Relaxed structures from a DFT study of Ga on Si's site at the 90° Shockley partial in Si (Fd-3m)

They can include metastable forms and reference structures, such as a clean host or a free molecule. Learned potentials proposed many of the starting structures, and made any amorphous part.

The defect in the dipole's cell (GaSi575, charge -1), relaxed in r2SCAN:
576
Lattice="18.8602 -18.9094 0.0129 21.0645 18.9094 -0.0214 0 0 15.3992" pbc="T T T"
Si 19.641 -16.148 0.02
Si 21.834 -15.356 0.012
Si 15.075 -12.993 0.017
Si 21.741 -13.004 0.011
Si 17.297 -12.197 0.021
Si 23.922 -12.161 0.011
Si 10.543 -9.865 0.013
Si 17.267 -9.832 0.022
Si 23.912 -9.817 0.006
Si 19.502 -9.062 0.012
Si 19.516 -6.698 0.021
Si 26.126 -6.7 0.002
Si 8.26 -5.885 0.01
Si 15.075 -5.9 0.011
Si 21.745 -5.907 0.013
Si 28.338 -5.933 0.022
Si 28.384 -3.588 0.031
Si 15.17 -3.532 0.004
Si 21.851 -3.547 0.011
Si 3.68 -2.757 0.02
Si 24.085 -2.756 0.002
Si 17.441 -2.745 0.001
Si 17.737 -0.399 0.009
Si 1.082 0.399 0.03
Si 19.977 0.4 -0.006
Si 20.259 2.749 0.005
Si 34.018 2.707 0.015
Si 7.339 2.79 0.002
Si 13.744 2.895 0.017
Si 29.332 3.43 0.046
Si 22.509 3.544 0.005
Si 15.953 3.607 0.007
Si 36.227 3.551 0.006
Si 29.361 5.828 0.021
Si 16.015 5.942 0.01
Si 22.617 5.902 0.004
Si 31.608 6.642 -0.001
Si 18.226 6.712 0.004
Si 24.861 6.677 0.007
Si 24.891 9.044 0.003
Si 11.644 9.063 -0.009
Si 18.248 9.058 0.006
Si 13.849 9.827 0.026
Si 20.455 9.85 -0.001
Si 27.127 9.827 0.015
Si 20.421 12.205 -0.003
Si 27.103 12.203 0.002
Si 16.02 12.942 -0.011
Si 22.63 12.995 -0.005
Si 22.536 15.354 -0.007
Si 18.104 16.135 -0.011
Si 3.348 -0.398 0.081
Si 7.63 0.427 0.072
Si 13.826 12.159 0.058
Si 30.597 -2.855 0.157
Si 13.35 0.613 0.263
Si 31.136 -0.611 0.661
Si 11.136 0.616 1.255
Si 33.339 -0.608 1.66
Si 11.722 -3.426 1.806
Si 10.578 2.867 1.76
Si 16.326 -16.144 1.944
Si 18.525 -15.335 1.945
Si 18.427 -12.978 1.946
Si 25.021 -12.958 1.924
Si 13.897 -12.254 1.94
Si 20.64 -12.193 1.921
Si 13.885 -9.86 1.921
Si 20.607 -9.85 1.919
Si 27.185 -9.819 1.908
Si 16.12 -9.072 1.949
Si 22.804 -9.053 1.92
Si 29.403 -9.096 1.927
Si 9.43 -9.043 1.943
Si 29.399 -6.776 1.933
Si 16.176 -6.692 1.943
Si 22.827 -6.699 1.939
Si 9.437 -6.638 1.93
Si 18.42 -5.893 1.948
Si 25.042 -5.913 1.926
Si 11.69 -5.826 1.87
Si 25.139 -3.56 1.929
Si 4.834 -3.535 1.949
Si 18.513 -3.536 1.931
Si 33.747 -2.897 1.928
Si 20.768 -2.751 1.932
Si 14.06 -2.702 1.909
Si 21.046 -0.4 1.912
Si 27.612 -0.43 1.884
Si 23.318 0.39 1.864
Si 37.709 0.405 1.915
Si 23.62 2.739 1.918
Si 4.074 2.761 1.934
Si 16.966 2.757 1.937
Si 32.732 3.385 1.93
Si 19.193 3.547 1.933
Si 25.914 3.489 1.915
Si 6.226 3.609 1.905
Si 12.712 3.73 1.922
Si 32.722 5.8 1.92
Si 19.297 5.902 1.929
Si 25.988 5.866 1.921
Si 12.734 6.038 1.931
Si 14.949 6.741 1.935
Si 21.521 6.698 1.928
Si 8.34 6.768 1.862
Si 28.266 9.028 1.938
Si 14.954 9.068 1.946
Si 21.555 9.057 1.927
Si 17.152 9.849 1.93
Si 23.78 9.846 1.926
Si 17.117 12.192 1.928
Si 23.755 12.211 1.924
Si 19.309 12.99 1.923
Si 25.979 13.008 1.927
Si 19.211 15.34 1.915
Si 21.396 16.144 1.916
Si 21.081 18.503 1.927
Si 31.591 -6.011 2.021
Si 27.355 -2.788 1.957
Si 7.058 -2.707 1.957
Si 14.531 -0.374 2.009
Si 4.479 0.414 2.001
Si 16.748 0.404 1.961
Si 30.384 2.645 2.031
Si 28.25 6.628 1.96
Si 31.574 -3.687 2.09
Si 6.792 -0.34 2.107
Si 29.808 0.338 2.322
Si 11.235 -0.342 3.463
Si 34.248 0.332 3.678
Si 9.467 3.684 3.695
Si 26.081 -9.072 3.839
Si 12.776 -9.034 3.847
Si 12.797 -6.634 3.825
Si 24.079 -2.75 3.848
Si 10.661 -2.65 3.754
Si 24.299 -0.4 3.824
Si 36.564 -0.416 3.784
Si 1.103 0.409 3.846
Si 26.515 0.373 3.776
Si 33.981 2.696 3.828
Si 13.685 2.783 3.828
Si 22.523 3.54 3.845
Si 36.202 3.525 3.836
Si 22.628 5.904 3.847
Si 9.448 6.009 3.764
Si 24.875 6.682 3.844
Si 24.91 9.059 3.846
Si 20.413 12.195 3.848
Si 27.147 12.251 3.847
Si 22.62 12.986 3.846
Si 22.518 15.342 3.841
Si 18.107 16.147 3.838
Si 19.647 -16.141 3.869
Si 21.833 -15.334 3.87
Si 15.062 -13.023 3.859
Si 21.727 -12.984 3.862
Si 17.271 -12.206 3.861
Si 23.922 -12.191 3.858
Si 10.548 -9.871 3.863
Si 17.241 -9.854 3.859
Si 23.879 -9.847 3.856
Ga 19.487 -9.061 3.86
Si 19.524 -6.68 3.857
Si 26.089 -6.744 3.85
Si 28.303 -6.042 3.854
Si 15.06 -5.874 3.864
Si 21.735 -5.889 3.856
Si 8.323 -5.805 3.864
Si 28.329 -3.735 3.864
Si 34.816 -3.611 3.88
Si 15.131 -3.496 3.87
Si 21.859 -3.543 3.852
Si 8.312 -3.39 3.854
Si 3.655 -2.766 3.864
Si 17.424 -2.742 3.867
Si 3.334 -0.406 3.87
Si 17.723 -0.393 3.921
Si 13.432 0.425 3.901
Si 19.995 0.396 3.872
Si 20.272 2.748 3.855
Si 26.987 2.699 3.877
Si 7.294 2.893 3.857
Si 15.902 3.556 3.857
Si 29.357 5.821 3.916
Si 15.992 5.907 3.859
Si 31.609 6.634 3.855
Si 18.208 6.689 3.853
Si 11.641 6.773 3.852
Si 18.237 9.039 3.85
Si 11.638 9.093 3.859
Si 13.855 9.817 3.878
Si 20.445 9.839 3.852
Si 27.149 9.858 3.855
Si 13.84 12.14 3.91
Si 16.018 12.957 3.862
Si 30.463 -2.871 4.025
Si 29.324 3.422 3.979
Si 7.704 0.603 4.123
Si 29.907 -0.62 4.53
Si 9.908 0.607 5.124
Si 27.693 -0.617 5.522
Si 10.445 2.851 5.628
Si 11.712 -3.436 5.739
Si 33.413 -0.433 5.715
Si 37.696 0.397 5.704
Si 8.354 6.748 5.714
Si 21.102 18.511 5.742
Si 16.301 -16.154 5.785
Si 18.508 -15.348 5.791
Si 18.417 -12.988 5.783
Si 25.02 -12.943 5.795
Si 13.94 -12.206 5.782
Si 20.631 -12.204 5.804
Si 20.596 -9.862 5.801
Si 13.906 -9.828 5.78
Si 27.192 -9.828 5.759
Si 16.137 -9.058 5.772
Si 22.792 -9.071 5.795
Si 29.398 -9.066 5.794
Si 9.428 -9.049 5.79
Si 16.19 -6.687 5.776
Si 22.809 -6.721 5.775
Si 29.395 -6.743 5.802
Si 9.435 -6.648 5.786
Si 31.599 -6.002 5.844
Si 18.432 -5.889 5.771
Si 25.019 -5.948 5.775
Si 11.684 -5.834 5.763
Si 4.818 -3.552 5.78
Si 25.088 -3.611 5.777
Si 18.526 -3.538 5.79
Si 27.296 -2.899 5.769
Si 20.781 -2.75 5.778
Si 33.702 -2.795 5.784
Si 7.028 -2.71 5.771
Si 14.021 -2.697 5.818
Si 21.063 -0.402 5.791
Si 4.319 0.408 5.821
Si 16.59 0.409 5.846
Si 23.302 0.403 5.772
Si 4.078 2.773 5.782
Si 16.954 2.751 5.784
Si 23.6 2.752 5.781
Si 19.189 3.54 5.776
Si 25.874 3.526 5.781
Si 32.857 3.506 5.786
Si 6.235 3.631 5.8
Si 12.658 3.584 5.754
Si 12.702 5.929 5.762
Si 19.295 5.899 5.777
Si 25.972 5.892 5.78
Si 32.785 5.88 5.776
Si 14.915 6.697 5.784
Si 21.523 6.688 5.773
Si 28.228 6.663 5.81
Si 14.937 9.036 5.799
Si 21.555 9.049 5.773
Si 28.257 9.049 5.787
Si 17.144 9.818 5.776
Si 23.78 9.833 5.772
Si 17.12 12.159 5.772
Si 23.75 12.199 5.768
Si 19.305 12.989 5.771
Si 25.972 12.993 5.77
Si 19.215 15.346 5.766
Si 21.403 16.148 5.766
Si 31.577 -3.679 5.897
Si 6.527 -0.375 5.883
Si 14.267 -0.335 5.947
Si 30.634 2.677 5.889
Si 31.228 0.369 6.176
Si 9.814 -0.374 7.309
Si 26.775 0.329 7.538
Si 10.409 -2.683 7.596
Si 24.452 -0.413 7.639
Si 34.517 0.372 7.601
Si 9.464 3.676 7.587
Si 9.441 5.999 7.641
Si 19.641 -16.148 7.716
Si 21.834 -15.356 7.725
Si 15.075 -12.993 7.712
Si 21.741 -13.004 7.716
Si 17.297 -12.197 7.712
Si 23.922 -12.161 7.714
Si 10.542 -9.865 7.721
Si 17.267 -9.832 7.703
Si 23.911 -9.817 7.71
Si 12.774 -9.055 7.702
Si 19.503 -9.062 7.712
Si 26.115 -9.04 7.692
Si 12.816 -6.668 7.676
Si 19.516 -6.697 7.701
Si 26.126 -6.7 7.699
Si 8.26 -5.885 7.709
Si 15.075 -5.9 7.7
Si 21.745 -5.906 7.704
Si 28.338 -5.933 7.723
Si 28.384 -3.588 7.73
Si 34.808 -3.633 7.685
Si 8.186 -3.512 7.698
Si 15.169 -3.531 7.705
Si 21.851 -3.546 7.706
Si 3.68 -2.757 7.719
Si 24.086 -2.756 7.699
Si 17.44 -2.745 7.709
Si 17.736 -0.398 7.718
Si 36.726 -0.41 7.663
Si 1.082 0.398 7.729
Si 19.977 0.4 7.695
Si 20.259 2.749 7.706
Si 27.024 2.691 7.667
Si 34.018 2.707 7.713
Si 7.339 2.79 7.7
Si 13.744 2.895 7.716
Si 29.332 3.43 7.746
Si 22.509 3.544 7.706
Si 15.953 3.607 7.707
Si 36.227 3.551 7.703
Si 29.361 5.828 7.722
Si 16.015 5.942 7.709
Si 22.617 5.902 7.704
Si 31.608 6.642 7.699
Si 11.645 6.74 7.682
Si 18.226 6.712 7.703
Si 24.861 6.677 7.707
Si 24.891 9.044 7.703
Si 11.644 9.063 7.689
Si 18.248 9.058 7.704
Si 13.849 9.827 7.724
Si 20.456 9.85 7.698
Si 27.127 9.827 7.714
Si 20.421 12.205 7.696
Si 27.103 12.203 7.701
Si 16.02 12.942 7.689
Si 22.63 12.995 7.694
Si 22.536 15.354 7.692
Si 18.104 16.135 7.689
Si 3.349 -0.398 7.78
Si 7.63 0.427 7.771
Si 13.826 12.159 7.757
Si 30.597 -2.855 7.857
Si 13.35 0.612 7.962
Si 31.136 -0.611 8.362
Si 11.136 0.616 8.954
Si 33.34 -0.604 9.361
Si 11.72 -3.425 9.506
Si 10.579 2.867 9.459
Si 16.326 -16.143 9.641
Si 18.528 -15.342 9.643
Si 18.425 -12.984 9.636
Si 25.025 -12.96 9.622
Si 13.899 -12.254 9.637
Si 20.634 -12.197 9.636
Si 13.894 -9.861 9.629
Si 20.594 -9.839 9.637
Si 27.195 -9.82 9.61
Si 16.138 -9.065 9.633
Si 29.411 -9.096 9.628
Si 9.426 -9.043 9.645
Si 22.807 -9.045 9.633
Si 29.401 -6.776 9.633
Si 16.169 -6.687 9.639
Si 22.832 -6.694 9.63
Si 9.435 -6.638 9.63
Si 18.418 -5.91 9.631
Si 25.048 -5.912 9.625
Si 11.688 -5.825 9.569
Si 25.139 -3.56 9.627
Si 4.834 -3.536 9.648
Si 18.517 -3.545 9.639
Si 33.748 -2.895 9.628
Si 20.769 -2.754 9.629
Si 14.059 -2.702 9.608
Si 21.045 -0.402 9.613
Si 27.611 -0.43 9.584
Si 23.317 0.388 9.563
Si 37.71 0.405 9.614
Si 23.62 2.738 9.618
Si 4.079 2.753 9.637
Si 16.965 2.761 9.638
Si 32.734 3.386 9.63
Si 19.193 3.548 9.633
Si 25.913 3.488 9.615
Si 6.228 3.607 9.605
Si 12.713 3.731 9.62
Si 32.723 5.802 9.621
Si 19.296 5.903 9.629
Si 25.987 5.865 9.621
Si 12.735 6.038 9.63
Si 14.95 6.742 9.634
Si 21.521 6.698 9.628
Si 8.343 6.766 9.563
Si 28.263 9.027 9.639
Si 14.955 9.069 9.644
Si 21.554 9.058 9.626
Si 17.154 9.849 9.628
Si 23.779 9.845 9.625
Si 17.117 12.192 9.627
Si 23.754 12.21 9.623
Si 19.309 12.99 9.622
Si 25.978 13.007 9.626
Si 19.211 15.34 9.614
Si 21.396 16.144 9.615
Si 21.082 18.503 9.626
Si 31.593 -6.01 9.721
Si 27.356 -2.788 9.657
Si 7.058 -2.709 9.656
Si 14.53 -0.373 9.71
Si 4.482 0.409 9.702
Si 16.746 0.408 9.664
Si 30.384 2.645 9.731
Si 28.249 6.627 9.66
Si 31.575 -3.686 9.79
Si 6.794 -0.343 9.806
Si 29.808 0.338 10.022
Si 11.234 -0.342 11.162
Si 34.253 0.338 11.378
Si 9.47 3.682 11.395
Si 26.091 -9.072 11.539
Si 12.778 -9.033 11.547
Si 26.092 -6.743 11.55
Si 12.795 -6.633 11.525
Si 24.074 -2.762 11.548
Si 10.66 -2.649 11.454
Si 24.293 -0.407 11.524
Si 36.566 -0.415 11.484
Si 1.104 0.405 11.546
Si 26.511 0.368 11.475
Si 33.988 2.705 11.528
Si 13.685 2.784 11.527
Si 22.523 3.539 11.544
Si 36.212 3.534 11.536
Si 22.627 5.903 11.547
Si 9.452 6.007 11.464
Si 24.874 6.682 11.543
Si 24.907 9.058 11.545
Si 20.412 12.195 11.548
Si 27.145 12.251 11.546
Si 22.619 12.985 11.546
Si 22.518 15.341 11.54
Si 18.108 16.148 11.538
Si 19.649 -16.145 11.569
Si 21.836 -15.343 11.57
Si 15.067 -13.008 11.558
Si 21.734 -12.992 11.562
Si 17.292 -12.212 11.561
Si 23.927 -12.195 11.557
Si 10.547 -9.871 11.563
Si 23.891 -9.85 11.556
Si 17.264 -9.846 11.559
Si 19.492 -9.063 11.558
Si 19.519 -6.701 11.556
Si 28.307 -6.042 11.554
Si 15.058 -5.873 11.563
Si 21.745 -5.909 11.556
Si 8.322 -5.806 11.564
Si 28.33 -3.734 11.563
Si 21.847 -3.553 11.552
Si 34.817 -3.609 11.579
Si 15.129 -3.494 11.569
Si 8.311 -3.391 11.554
Si 3.655 -2.77 11.564
Si 17.423 -2.743 11.566
Si 3.335 -0.411 11.57
Si 17.723 -0.393 11.621
Si 13.431 0.426 11.601
Si 19.995 0.396 11.572
Si 20.271 2.748 11.554
Si 26.985 2.696 11.576
Si 7.297 2.891 11.556
Si 15.9 3.56 11.557
Si 29.356 5.82 11.615
Si 15.991 5.911 11.559
Si 31.608 6.633 11.554
Si 18.208 6.69 11.552
Si 11.644 6.773 11.552
Si 18.237 9.04 11.55
Si 11.646 9.093 11.558
Si 13.861 9.818 11.578
Si 20.445 9.839 11.551
Si 27.145 9.858 11.555
Si 13.842 12.14 11.61
Si 16.02 12.958 11.562
Si 30.463 -2.871 11.725
Si 29.323 3.42 11.679
Si 7.705 0.601 11.823
Si 29.907 -0.62 12.23
Si 9.909 0.606 12.825
Si 27.693 -0.617 13.222
Si 10.446 2.851 13.328
Si 11.711 -3.435 13.438
Si 33.414 -0.43 13.413
Si 37.697 0.397 13.404
Si 8.358 6.747 13.413
Si 21.103 18.511 13.442
Si 16.302 -16.153 13.487
Si 18.51 -15.354 13.493
Si 18.415 -12.994 13.492
Si 25.024 -12.945 13.496
Si 13.942 -12.206 13.484
Si 20.625 -12.207 13.49
Si 13.917 -9.829 13.471
Si 20.583 -9.849 13.482
Si 27.203 -9.829 13.456
Si 16.155 -9.051 13.487
Si 22.796 -9.064 13.481
Si 29.406 -9.065 13.491
Si 9.424 -9.049 13.487
Si 16.183 -6.682 13.48
Si 22.814 -6.716 13.484
Si 29.397 -6.743 13.502
Si 9.434 -6.647 13.485
Si 31.601 -6.001 13.543
Si 18.43 -5.909 13.486
Si 25.025 -5.947 13.476
Si 11.682 -5.833 13.463
Si 4.818 -3.553 13.48
Si 25.087 -3.611 13.478
Si 18.531 -3.548 13.48
Si 27.297 -2.899 13.468
Si 20.782 -2.753 13.48
Si 33.703 -2.793 13.483
Si 7.028 -2.712 13.471
Si 14.019 -2.696 13.518
Si 21.063 -0.403 13.49
Si 4.321 0.402 13.519
Si 16.588 0.413 13.542
Si 23.302 0.401 13.472
Si 4.083 2.764 13.479
Si 16.953 2.754 13.482
Si 23.599 2.751 13.48
Si 19.189 3.541 13.476
Si 25.873 3.525 13.48
Si 32.859 3.508 13.486
Si 6.237 3.628 13.499
Si 12.659 3.585 13.454
Si 12.703 5.93 13.463
Si 19.294 5.9 13.476
Si 25.971 5.892 13.479
Si 32.786 5.882 13.475
Si 14.915 6.698 13.485
Si 21.522 6.689 13.473
Si 28.227 6.663 13.509
Si 14.938 9.037 13.5
Si 21.554 9.049 13.473
Si 28.254 9.048 13.485
Si 17.145 9.818 13.477
Si 23.779 9.833 13.472
Si 17.121 12.159 13.472
Si 23.75 12.198 13.468
Si 19.305 12.989 13.471
Si 25.971 12.992 13.47
Si 19.215 15.346 13.466
Si 21.403 16.147 13.466
Si 31.579 -3.678 13.597
Si 6.529 -0.378 13.583
Si 14.266 -0.334 13.646
Si 30.636 2.678 13.588
Si 31.229 0.37 13.875
Si 9.815 -0.375 15.01
Si 26.775 0.329 15.238
Si 10.41 -2.683 15.297
Si 24.452 -0.413 15.34
Si 34.517 0.372 15.302
Si 9.464 3.676 15.287
Si 9.441 5.999 15.341
Si 12.775 -9.054 15.394
Si 26.116 -9.04 15.378
Si 12.816 -6.668 15.374
Si 34.808 -3.633 15.383
Si 8.186 -3.512 15.398
Si 36.726 -0.409 15.363
Si 27.024 2.691 15.366
Si 11.645 6.74 15.382
